Relaxed structures: amorphous SiO2/HfO2 with an oxide layer of 50% Bi and 50% Na

Each slab has the added oxide between SiO2 below and HfO2 above. Learned potentials melted, quenched and relaxed it. DFT then relaxed only its middle, for up to 12 steps.

A slab (Bi4Hf24Na4O104Si24), relaxed in r2SCAN:
160
Lattice="10.5 0 0 0 10.5 0 0 0 29" pbc="T T F"
O 8.064 9.692 5.278
O 6.904 7.275 5.52
O 8.141 2.042 5.72
O 1.685 6.778 5.789
O 9.667 7.594 5.794
O 1.143 9.414 5.783
O 4.306 6.373 5.916
Si 8.178 8.204 5.984
O 1.596 1.596 6.097
O 2.412 4.269 6.157
Si 8.206 0.493 6.273
Si 0.683 7.931 6.317
Si 2.838 5.842 6.443
O 10.346 3.455 6.472
Si 5.647 7.048 6.572
Si 0.858 0.258 6.665
Si 1.409 3.101 6.73
O 9.749 0.4 6.787
Si 8.802 3.103 6.796
O 8.108 4.556 6.971
O 5.395 8.51 7.301
O 6.993 0.261 7.368
O 7.948 8.412 7.604
O 6.148 6.028 7.72
O 0.767 7.976 7.947
O 2.857 6.079 8.037
Si 6.639 9.309 8.037
O 8.52 2.298 8.193
O 1.36 10.481 8.188
O 1.627 2.932 8.317
Si 7.375 5.182 8.288
Si 0.899 9.18 9.038
O 6.852 3.969 9.222
O 8.33 6.057 9.272
Si 2.539 6.629 9.541
O 6.206 9.503 9.526
Si 7.765 2.679 9.574
Si 2.032 3.755 9.751
O 2.075 8.242 9.811
O 3.636 3.748 9.893
O 1.558 5.361 9.956
O 7 1.426 10.12
O 10.448 9.498 10.31
Na 10.388 1.301 10.428
O 3.907 6.701 10.351
Si 5.935 0.266 10.523
O 4.483 0.875 10.562
O 8.88 3.01 10.717
Si 7.947 6.491 10.803
O 1.332 2.889 10.909
O 6.386 6.743 10.929
O 8.716 7.833 11.23
Na 2.995 9.923 11.495
Bi 4.616 3.207 11.637
Si 4.914 6.668 11.606
Si 10.047 8.595 11.736
O 8.34 5.289 11.827
O 6.508 10.09 11.874
Si 9.028 3.842 12.114
O 0.558 7.55 12.409
O 0.064 4.152 12.511
O 4.646 5.348 12.457
O 4.696 8.093 12.451
O 0.478 1.435 12.695
Si 1.276 2.912 12.724
O 2.95 2.768 12.778
O 9.753 9.742 12.839
Si 5.545 9.447 12.994
O 4.412 0.081 13.22
O 8.326 3.134 13.367
Si 0.321 0.147 13.706
O 1.813 9.947 13.751
Na 2.434 7.56 13.89
Bi 9.861 6.2 14.034
O 6.472 9.088 14.221
O 1.227 3.112 14.409
Bi 3.216 0.837 14.743
Si 8.124 3.07 15.026
O 1.065 5.931 15.146
O 10.412 0.406 15.227
O 6.794 4.002 15.256
O 8.031 1.547 15.513
O 8.349 6.78 15.541
O 9.346 3.856 15.838
O 4.289 10.069 15.943
Hf 1.097 4.088 16.087
Hf 6.122 9.264 16.15
Hf 6.769 5.706 16.266
O 5.683 7.397 16.352
O 2.951 3.864 16.683
Hf 9.31 0.646 16.895
O 8.046 9.537 16.936
Bi 9.324 7.67 17.631
O 0.356 2.427 17.666
O 0.28 5.213 17.801
O 5.405 5.161 17.829
O 7.947 5.423 17.845
O 0.055 9.558 17.878
O 5.356 1.826 18.091
O 8.307 2.059 18.057
Na 4.148 7.692 18.081
O 5.467 9.727 18.119
Hf 4.099 3.562 18.294
Hf 9.226 3.84 18.294
Si 4.301 0.435 18.705
O 3.113 1.7 18.747
O 2.215 7.26 18.843
O 3.084 9.804 18.892
O 7.771 7.587 19.108
O 2.52 4.102 19.447
Hf 1.3 9.098 19.439
Hf 1.305 2.232 19.515
Hf 6.543 5.584 19.526
Hf 1.265 5.735 19.516
Hf 6.851 2.004 19.578
Hf 6.667 9.141 19.661
O 7.769 0.255 19.808
O 7.795 3.871 19.774
O 0.497 0.472 20.023
O 10.464 3.817 19.993
O 5.277 3.894 20.03
O 5.425 7.323 20.04
O 0.001 7.405 20.003
O 5.166 0.472 20.132
O 1.231 2.147 21.68
O 6.487 2.144 21.689
O 1.236 5.643 21.68
O 6.486 5.638 21.685
O 1.231 9.141 21.68
O 6.481 9.147 21.687
O 3.957 2.143 21.874
O 9.207 2.148 21.885
O 3.959 5.643 21.882
O 9.208 5.647 21.877
O 3.955 9.146 21.882
O 9.201 9.144 21.872
Hf 5.072 0.396 22.172
Hf 10.317 0.394 22.16
Hf 5.074 3.893 22.168
Hf 10.322 3.898 22.166
Hf 5.069 7.395 22.168
Hf 10.321 7.397 22.162
Hf 2.483 2.143 23.264
Hf 7.735 2.145 23.275
Hf 2.483 5.643 23.268
Hf 7.737 5.644 23.27
Hf 2.481 9.143 23.267
Hf 7.735 9.143 23.269
O 1.184 0.394 23.633
O 6.437 0.398 23.648
O 1.186 3.899 23.643
O 6.438 3.893 23.646
O 1.188 7.396 23.637
O 6.44 7.393 23.639
O 3.626 0.398 23.692
O 8.879 0.389 23.688
O 3.628 3.889 23.687
O 8.881 3.899 23.693
O 3.629 7.393 23.693
O 8.882 7.396 23.69

A slab (Bi4Hf24Na4O104Si24), relaxed in r2SCAN:
160
Lattice="10.5 0 0 0 10.5 0 0 0 29" pbc="T T F"
O 3.106 8.949 5.235
O 0.48 10.253 5.264
O 5.95 8.423 5.386
O 4.925 0.256 5.715
O 8.492 9.428 5.823
Si 4.584 9.181 5.913
O 8.967 1.576 5.964
Si 1.683 9.349 5.958
Si 9.61 0.079 6.142
O 7.892 6.78 6.061
Si 7.364 8.308 6.23
O 0.907 7.991 6.351
O 6.48 2.259 6.479
O 8.209 4.13 6.654
O 10.202 5.732 6.774
Si 5.309 1.259 6.92
Si 8.014 2.541 6.886
Si 8.597 5.654 7.005
O 3.987 2.076 7.288
O 2.145 10.183 7.27
Si 0.682 6.831 7.43
O 4.511 8.769 7.507
O 10.131 0.107 7.7
O 2.105 6.207 7.801
O 7.072 8.589 7.814
O 5.833 0.377 8.182
O 1.533 2.036 8.248
Si 1.116 0.447 8.263
O 8.243 2.182 8.458
Si 3.064 2.583 8.486
Si 5.747 9.278 8.452
O 3.358 4.165 8.554
O 8.265 6.064 8.555
O 0.012 7.313 8.834
Si 2.675 5.5 9.121
Na 10.495 3.856 9.729
O 3.922 6.433 9.719
Si 9.189 6.838 9.666
O 1.13 10.359 9.748
O 3.456 1.764 9.881
O 5.398 8.75 9.926
Si 8.293 1.719 9.974
O 7.861 0.178 10.153
O 1.566 5.179 10.165
O 8.514 8.135 10.349
O 9.882 1.782 10.442
Si 4.778 7.425 10.732
O 7.442 2.833 10.784
O 9.411 5.778 10.871
Si 0.391 0.592 10.976
Si 8.418 9.511 11.128
Na 5 4.586 11.267
Si 3.116 1.795 11.497
O 5.9 6.607 11.48
O 2.963 3.407 11.669
O 9.92 9.983 11.678
O 1.569 1.213 11.864
O 3.728 8.047 11.88
Si 7.49 3.028 12.422
O 0.481 4.368 12.419
Si 9.654 5.3 12.417
O 7.465 9.472 12.44
O 4.13 1.215 12.553
Si 2.085 4.341 12.646
O 2.912 5.706 12.674
O 8.466 4.253 12.769
O 8.091 1.587 12.887
O 6.046 3.349 13.025
Si 3.177 7.224 13.157
O 9.725 6.481 13.502
Na 6.67 7.326 13.469
Si 7.579 0.17 13.571
O 1.79 7.787 13.773
Na 0.044 9.226 13.809
O 2.227 3.711 14.142
O 6.25 0.515 14.395
O 4.314 7.042 14.352
Bi 4.971 2.19 14.477
O 8.737 10.246 14.584
Bi 1.291 2.173 15.183
Bi 0.683 6.576 15.169
O 6.094 8.323 15.747
Si 4.539 7.836 15.77
O 10.197 8.223 15.828
O 3.315 8.846 15.975
Bi 8.315 1.286 16.127
O 10.309 3.316 16.073
O 6.407 2.854 16.28
O 2.815 2.527 16.48
O 4.546 7.14 17.311
O 7.136 0.129 17.491
O 9.55 0.22 17.554
O 1.385 7.477 17.7
Hf 6.451 8.724 17.705
O 1.34 4.918 17.817
O 8.279 5.073 17.826
Hf 10.228 8.769 17.76
O 1.488 10.048 17.835
O 8.322 8.036 17.945
Hf 10.033 3.864 18.015
O 4.718 4.415 18.021
Hf 3.008 8.714 18.024
O 4.733 9.822 18.013
Hf 6.668 3.621 18.09
Hf 2.837 3.525 18.2
O 8.535 2.511 18.384
O 0.88 2.53 18.741
Hf 8.226 0.668 19.238
O 3.276 1.895 19.25
O 6.268 2.048 19.266
Hf 4.762 6.03 19.338
O 6.349 7.308 19.257
Hf 1.398 0.747 19.418
Hf 1.316 6.257 19.398
Hf 8.272 6.416 19.375
Hf 4.868 0.666 19.47
O 3.148 7.291 19.538
O 10.116 7.422 19.482
O 10.052 4.895 19.831
O 2.973 4.788 19.894
O 6.58 4.877 19.853
O 3.023 9.976 19.902
O 6.64 9.987 19.884
O 10.052 10.269 19.882
O 1.303 0.747 21.515
O 4.804 0.747 21.518
O 8.305 0.748 21.518
O 1.306 5.999 21.524
O 4.804 5.995 21.521
O 8.308 5.999 21.521
O 1.308 3.472 21.713
O 4.807 3.468 21.715
O 8.308 3.472 21.718
O 1.308 8.72 21.716
O 4.808 8.718 21.713
O 8.306 8.72 21.715
Hf 3.058 4.586 22.003
Hf 6.557 4.584 22.003
Hf 10.057 4.587 22.006
Hf 3.058 9.833 21.998
Hf 6.558 9.835 22.002
Hf 10.056 9.835 21.999
Hf 1.307 1.997 23.101
Hf 4.806 1.996 23.104
Hf 8.307 1.997 23.104
Hf 1.306 7.249 23.109
Hf 4.806 7.248 23.105
Hf 8.306 7.248 23.105
O 3.056 0.701 23.469
O 6.557 0.701 23.476
O 10.056 0.702 23.471
O 3.057 3.143 23.529
O 6.555 3.142 23.53
O 10.059 3.142 23.528
O 3.058 5.952 23.477
O 6.557 5.952 23.474
O 10.056 5.953 23.48
O 3.058 8.394 23.529
O 6.555 8.393 23.529
O 10.056 8.396 23.528

A slab (Bi4Hf24Na4O104Si24), relaxed in r2SCAN:
160
Lattice="10.5 0 0 0 10.5 0 0 0 29" pbc="T T F"
O 5.563 3.87 5.295
O 8.309 4.967 5.309
O 2.836 3.386 5.529
O 0.028 6.51 5.568
O 0.514 9.245 5.684
O 0.252 3.848 5.792
O 1.137 1.319 5.986
Si 7.028 4.199 5.996
Si 9.777 5.136 6.031
O 6.629 0.207 6.189
O 9.182 0.542 6.208
O 7.637 2.713 6.205
Si 4.324 3.213 6.171
O 4.456 1.588 6.299
Si 1.472 2.885 6.265
O 4.326 9.26 6.348
Si 0.607 7.782 6.398
Si 0.201 0.11 6.519
Si 5.103 0.162 6.741
Si 7.81 1.194 6.704
O 2.194 7.564 6.717
O 6.644 5.121 7.291
Si 3.623 8.075 7.287
O 4.559 6.758 7.501
O 4.365 4.037 7.593
O 9.522 5.233 7.618
O 10.154 7.907 7.722
O 1.792 2.909 7.857
Si 5.218 5.362 8.06
O 0.399 10.289 8.141
O 5.194 0.178 8.349
O 7.838 1.337 8.306
O 3.38 8.829 8.713
Si 10.381 8.952 8.954
Si 9.461 4.734 9.157
O 8.095 3.888 9.283
Si 1.672 3.277 9.414
Si 4.484 9.732 9.478
Si 7.706 2.325 9.592
O 0.129 3.742 9.63
O 5.525 5.511 9.621
Na 7.376 7.341 9.577
O 2.532 4.571 9.896
O 9.066 9.293 9.89
O 0.839 8.13 9.955
O 6.169 2.31 10.099
O 9.506 6.107 10.075
O 5.516 8.725 10.225
O 2.037 2.036 10.353
O 3.727 0.09 10.532
O 8.676 1.856 10.778
Si 0.088 7.052 10.936
Si 5.37 5.548 11.27
Si 3.012 1.197 11.425
Si 2.454 5.163 11.427
O 3.852 5.919 11.646
O 1.209 6.169 11.599
Si 8.869 9.269 11.573
Si 5.76 2.557 11.671
O 6.269 6.8 11.724
O 4.24 2.149 11.923
O 5.909 4.171 11.896
Si 5.849 8.411 11.851
O 7.343 9.038 11.901
O 9.726 7.939 11.985
O 9.223 0.087 12.418
Si 8.445 1.575 12.402
Na 0.65 2.327 12.38
O 2.075 0.603 12.528
O 2.205 3.962 12.451
O 6.807 1.695 12.565
O 4.853 8.905 12.95
O 9.227 2.548 13.346
Si 2.355 3.992 14.138
O 3.947 3.986 14.428
O 1.665 2.598 14.591
O 1.465 5.245 14.606
O 2.493 8.13 14.634
Bi 1.377 10.096 14.553
O 5.545 6.99 14.914
O 10.364 8.366 15.031
Hf 4.525 8.678 15.107
Bi 8.355 7.781 15.323
O 6.171 9.785 15.512
Bi 10.148 2.829 15.63
Na 4.049 1.935 15.673
Hf 1.211 6.944 15.739
O 3.115 10.408 15.74
Bi 5.135 5.142 15.85
O 9.884 0.785 15.905
O 9.435 6.11 15.938
O 3.314 5.939 16.463
O 4.519 8.699 17.221
O 8.419 3.503 17.308
O 1.52 8.326 17.32
O 8.271 8.799 17.261
O 4.149 3.501 17.448
O 1.055 3.163 17.532
O 0.823 5.847 17.504
Hf 6.245 9.922 17.498
O 4.864 0.809 17.835
Hf 9.606 10.448 17.816
O 1.077 0.396 17.86
O 7.694 0.838 17.945
Hf 2.482 4.706 17.888
Hf 9.309 5.275 17.897
Hf 2.932 10.012 17.873
O 7.572 6.25 18.09
Hf 8.127 2.557 19.042
Hf 4.459 2.401 19.084
Hf 1.249 7.416 19.144
Hf 1.15 2.012 19.221
O 2.744 6.179 19.172
Na 4.62 7.33 19.215
Hf 8.147 7.794 19.191
O 2.915 1.086 19.259
O 9.746 1.36 19.262
O 9.825 6.662 19.328
O 6.436 8.915 19.36
O 9.748 9.143 19.422
O 6.272 3.231 19.506
O 9.644 3.93 19.509
O 2.681 8.904 19.534
O 2.726 3.54 19.572
O 1.029 0.238 21.132
O 4.534 0.236 21.131
O 8.032 0.239 21.133
O 1.038 5.488 21.146
O 4.537 5.487 21.146
O 8.039 5.493 21.152
O 1.033 2.962 21.337
O 4.536 2.961 21.334
O 8.035 2.965 21.34
O 1.037 8.209 21.329
O 4.535 8.206 21.33
O 8.036 8.211 21.338
Hf 2.785 4.076 21.626
Hf 6.285 4.079 21.631
Hf 9.786 4.079 21.633
Hf 2.786 9.325 21.612
Hf 6.284 9.324 21.616
Hf 9.787 9.327 21.614
Hf 1.032 1.486 22.72
Hf 4.533 1.486 22.719
Hf 8.032 1.486 22.721
Hf 1.039 6.742 22.727
Hf 4.536 6.74 22.728
Hf 8.038 6.743 22.734
O 2.784 0.193 23.084
O 6.282 0.192 23.088
O 9.78 0.192 23.089
O 2.783 2.634 23.149
O 2.788 5.445 23.1
O 6.286 5.445 23.106
O 9.793 5.446 23.109
O 2.787 7.89 23.148
O 6.284 7.888 23.149
O 9.79 7.889 23.148
O 6.282 2.634 23.153
O 9.783 2.633 23.155

A slab (Bi4Hf24Na4O104Si24), relaxed in r2SCAN:
160
Lattice="10.5 0 0 0 10.5 0 0 0 29" pbc="T T F"
O 8.124 0.929 5.38
O 7.974 6.078 5.524
O 9.106 3.44 5.58
O 7.489 8.835 5.597
O 5.513 0.102 5.693
O 0.269 1.223 5.652
Si 9.298 1.867 6.018
Si 7.098 10.354 6.041
O 2.879 0.58 6.192
O 4.642 2.486 6.285
Si 8.251 4.642 6.302
O 5.643 7.14 6.317
Si 7.268 7.373 6.277
O 6.774 4.021 6.502
O 4.247 4.987 6.539
O 1.047 9.253 6.456
Si 1.318 0.357 6.572
Si 4.408 0.924 6.576
O 2.831 7.26 6.636
Si 5.257 3.793 6.971
Si 4.265 6.544 6.959
Si 1.547 7.996 7.363
O 9.171 1.807 7.638
O 0.276 7.023 7.645
O 7.22 0.104 7.653
O 9.016 5.047 7.691
O 8.074 7.434 7.711
O 1.049 0.831 8.109
O 4.71 0.629 8.166
Si 9.333 6.546 8.265
O 5.75 8.758 8.47
O 5.366 3.629 8.583
O 4.401 6.579 8.581
Si 6.03 10.327 8.707
Si 10.263 1.562 8.79
O 2.059 8.61 8.77
O 2.837 3.448 9.143
O 0.216 2.985 9.45
Si 5.217 7.625 9.502
Si 4.317 3.726 9.794
O 9.545 0.643 9.868
O 9.378 6.37 9.876
Na 8.695 4.116 10.127
Si 1.656 3.076 10.227
O 6.343 0.048 10.274
O 6.301 6.853 10.349
Si 2.57 8.314 10.271
O 4.168 8.397 10.451
O 2.138 6.79 10.571
O 4.811 2.535 10.721
O 4.1 5.019 10.772
O 9.689 8.702 10.781
O 1.871 1.672 10.952
Si 9.588 10.24 11.203
O 1.63 4.309 11.291
Si 2.699 5.548 11.424
Si 9.473 7.177 11.366
O 2 9.335 11.366
O 7.17 4.652 11.611
Si 6.75 6.162 11.783
Si 6.661 10.488 11.863
O 8.248 0.04 12.04
Si 2.046 0.376 11.987
O 3.766 0.506 12.018
O 8.035 7.125 12.124
O 0.247 0.235 12.181
Si 4.616 1.867 12.152
O 0.068 6.671 12.368
O 6.149 1.378 12.583
O 6.061 9.227 12.719
O 2.798 5.957 12.995
O 5.641 6.393 12.971
O 9.957 2.925 13.175
Na 7.737 3.304 13.218
O 3.997 2.85 13.273
Na 0.592 4.763 13.384
Na 1.481 8.012 13.413
O 1.97 0.51 13.655
Bi 10.395 1.376 14.306
Si 6.19 9.241 14.346
Bi 4.28 6.113 14.482
O 7.646 9.845 14.77
Bi 3.444 1.546 14.913
O 5.254 10.441 14.967
O 5.666 7.98 15.299
O 1.617 2.684 15.512
O 2.501 7.543 15.548
O 8.459 2.237 15.629
Hf 6.858 1.032 15.744
O 5.504 2.565 15.74
O 0.021 1.557 17.337
O 3.486 4.33 17.342
Hf 2.094 8.208 17.319
Hf 5.273 8.534 17.35
O 3.533 9.68 17.297
O 6.854 9.932 17.258
O 10.473 4.15 17.387
O 7.116 4.308 17.395
Bi 8.671 8.306 17.363
O 0.261 9.194 17.372
O 3.523 1.836 17.473
Hf 1.685 2.829 17.505
O 6.969 1.858 17.635
Hf 8.849 2.8 17.588
Hf 5.212 3.051 17.679
O 3.932 7.19 18.02
O 6.637 7.229 18.032
O 1.53 6.566 18.437
O 9.034 6.585 18.606
Hf 0.107 0.186 18.873
Hf 3.357 5.5 18.895
Hf 7.194 5.508 18.897
Hf 3.496 0.394 18.97
Hf 0.039 5.34 18.968
Hf 6.973 0.425 19.06
O 1.719 1.435 19.134
O 8.839 1.392 19.141
O 5.226 1.603 19.277
O 5.27 4.552 19.307
O 8.71 9.371 19.264
O 5.294 9.472 19.337
O 8.784 4.144 19.426
O 1.785 4.159 19.4
O 1.875 9.406 19.407
O 0.035 0.071 21.059
O 3.535 0.078 21.055
O 7.035 0.078 21.057
O 0.039 5.32 21.062
O 3.536 5.329 21.06
O 7.035 5.33 21.062
O 0.036 8.044 21.244
O 0.037 2.795 21.253
O 3.536 2.803 21.256
O 7.039 2.804 21.25
O 3.537 8.051 21.257
O 7.035 8.052 21.256
Hf 1.786 3.916 21.545
Hf 5.287 3.92 21.541
Hf 8.79 3.918 21.544
Hf 1.785 9.165 21.537
Hf 5.285 9.168 21.543
Hf 8.787 9.167 21.538
Hf 0.035 1.327 22.644
Hf 3.535 1.33 22.641
Hf 7.036 1.334 22.64
Hf 0.036 6.582 22.642
Hf 3.535 6.58 22.646
Hf 7.035 6.583 22.647
O 1.784 0.035 23.009
O 5.283 0.04 23.012
O 8.785 0.037 23.01
O 1.789 5.287 23.016
O 5.284 5.289 23.015
O 8.786 5.289 23.015
O 1.784 2.477 23.073
O 5.288 2.48 23.065
O 8.786 2.479 23.07
O 1.781 7.729 23.068
O 5.286 7.731 23.074
O 8.79 7.732 23.067

A slab (Bi4Hf24Na4O104Si24), relaxed in r2SCAN:
160
Lattice="10.5 0 0 0 10.5 0 0 0 29" pbc="T T F"
O 4.651 5.591 5.329
O 7.371 4.934 5.357
O 6.246 7.569 5.544
O 1.428 1.684 5.604
O 9.384 2.866 5.599
O 2.756 3.813 5.565
Si 6.162 5.963 5.846
O 9.777 0.232 5.869
O 4.251 1.66 6.031
Si 3.29 5.213 6.148
Si 10.389 1.69 6.173
O 6.855 2.518 6.209
Si 8.045 3.649 6.185
O 2.093 6.323 6.16
O 6.211 10.37 6.17
Si 2.782 2.344 6.253
O 8.3 8.687 6.317
O 0.492 8.458 6.507
Si 6.706 8.83 6.49
Si 5.757 1.38 6.644
Si 9.676 9.382 6.752
Si 1.117 7.121 7.199
O 6.214 5.723 7.452
O 8.59 4.231 7.625
O 3.717 4.89 7.678
O 10.267 6.33 7.684
O 10.495 1.789 7.804
O 2.528 2.356 7.872
O 6.161 8.542 7.987
O 5.701 1.542 8.257
O 9.468 9.701 8.323
O 0.676 4.146 8.489
Si 9.78 4.975 8.451
Si 5.046 5.304 8.483
O 2.06 7.514 8.47
Si 1.121 2.605 8.646
O 5.54 4.021 9.335
O 4.747 6.617 9.341
Si 5.331 8.132 9.328
O 3.941 9.067 9.444
Na 3.39 0.802 9.509
Si 5.967 2.481 9.586
Si 2.393 8.42 9.747
O 1.193 9.586 9.822
Si 10.039 9.787 9.832
O 7.524 2.366 9.97
O 9.482 5.386 9.993
O 1.413 2.151 10.159
O 9.636 0.751 10.409
O 6.407 8.06 10.529
O 9.145 8.689 10.641
O 4.995 1.865 10.748
O 7.192 10.413 10.775
Si 8.159 1.21 10.949
O 2.504 7.604 11.068
Si 7.614 8.912 11.238
O 1.01 4.388 11.425
Si 10.137 5.275 11.526
Si 1.412 2.847 11.685
O 2.955 2.673 12.117
Si 4.447 2.068 12.303
O 10.482 6.644 12.318
O 8.984 4.503 12.351
O 8.107 1.613 12.468
O 0.488 2.17 12.805
O 7.606 8.543 12.791
Na 7.448 6.087 12.873
O 5.367 3.22 12.986
Bi 1.688 7.724 13.06
O 4.371 0.73 13.187
O 0.489 9.385 13.494
Bi 9.181 2.907 13.783
Na 1.927 0.738 14.313
Si 5.275 3.739 14.529
Bi 9.052 9.091 14.518
O 6.51 4.733 14.78
O 3.796 4.353 14.886
O 8.476 6.588 14.968
Bi 5.55 0.114 15.056
O 1.671 6.452 15.08
O 4.865 7.027 15.133
O 8.485 0.748 15.176
O 0.016 4.218 15.269
O 5.15 2.385 15.517
Hf 10.246 6.154 15.745
O 3.768 9.722 15.811
Hf 6.613 6.567 15.908
Hf 3.386 6.082 15.983
O 7.039 8.611 16.03
O 1.935 2.403 16.11
O 10.454 8.135 16.353
Si 8.378 0.973 16.785
Hf 3.633 3.099 16.818
Hf 0.47 3.378 17.1
O 4.906 4.89 17.149
O 6.794 0.753 17.234
O 9.198 2.304 17.218
Si 3.636 9.075 17.339
O 2.262 4.761 17.456
O 9.887 5.31 17.527
O 3.279 7.451 17.549
O 9.022 10.165 17.532
O 6.659 6.751 17.902
O 2.23 9.768 17.893
O 5.098 9.36 18.014
O 3.852 1.655 18.103
Hf 7.183 8.932 18.058
Hf 0.142 9.004 18.186
O 1.135 2.407 18.748
O 8.867 7.993 18.821
O 6.028 2.972 18.971
Hf 5.843 4.925 18.973
O 0.819 7.365 19.091
Hf 5.636 0.999 19.183
Hf 2.209 5.948 19.245
Hf 2.234 0.857 19.319
Hf 9.397 6.143 19.343
Na 9.414 2.176 19.605
O 7.171 10.218 19.665
O 0.578 4.956 19.827
O 4.01 5.133 19.779
O 7.749 5.059 19.758
O 0.561 10.28 19.752
O 4.012 0.043 19.942
O 5.79 1.045 21.446
O 9.298 1.048 21.444
O 2.295 6.295 21.448
O 5.793 6.296 21.448
O 9.296 6.299 21.446
O 2.295 1.047 21.452
O 2.293 3.773 21.642
O 5.79 3.774 21.637
O 9.292 3.776 21.639
O 2.296 9.022 21.64
O 5.792 9.024 21.644
O 9.295 9.028 21.64
Hf 0.542 4.893 21.932
Hf 4.042 4.894 21.933
Hf 7.542 4.893 21.932
Hf 0.546 10.144 21.933
Hf 4.043 10.143 21.937
Hf 7.543 10.142 21.931
Hf 2.293 2.309 23.034
Hf 5.791 2.308 23.027
Hf 9.293 2.307 23.027
Hf 2.293 7.558 23.031
Hf 5.793 7.557 23.032
Hf 9.294 7.56 23.028
O 0.543 1.019 23.404
O 4.044 1.02 23.406
O 7.544 1.018 23.397
O 0.544 6.27 23.4
O 4.043 6.268 23.404
O 7.544 6.269 23.4
O 0.54 3.459 23.457
O 4.043 3.461 23.459
O 7.54 3.458 23.453
O 0.544 8.711 23.458
O 4.042 8.71 23.464
O 7.543 8.709 23.457
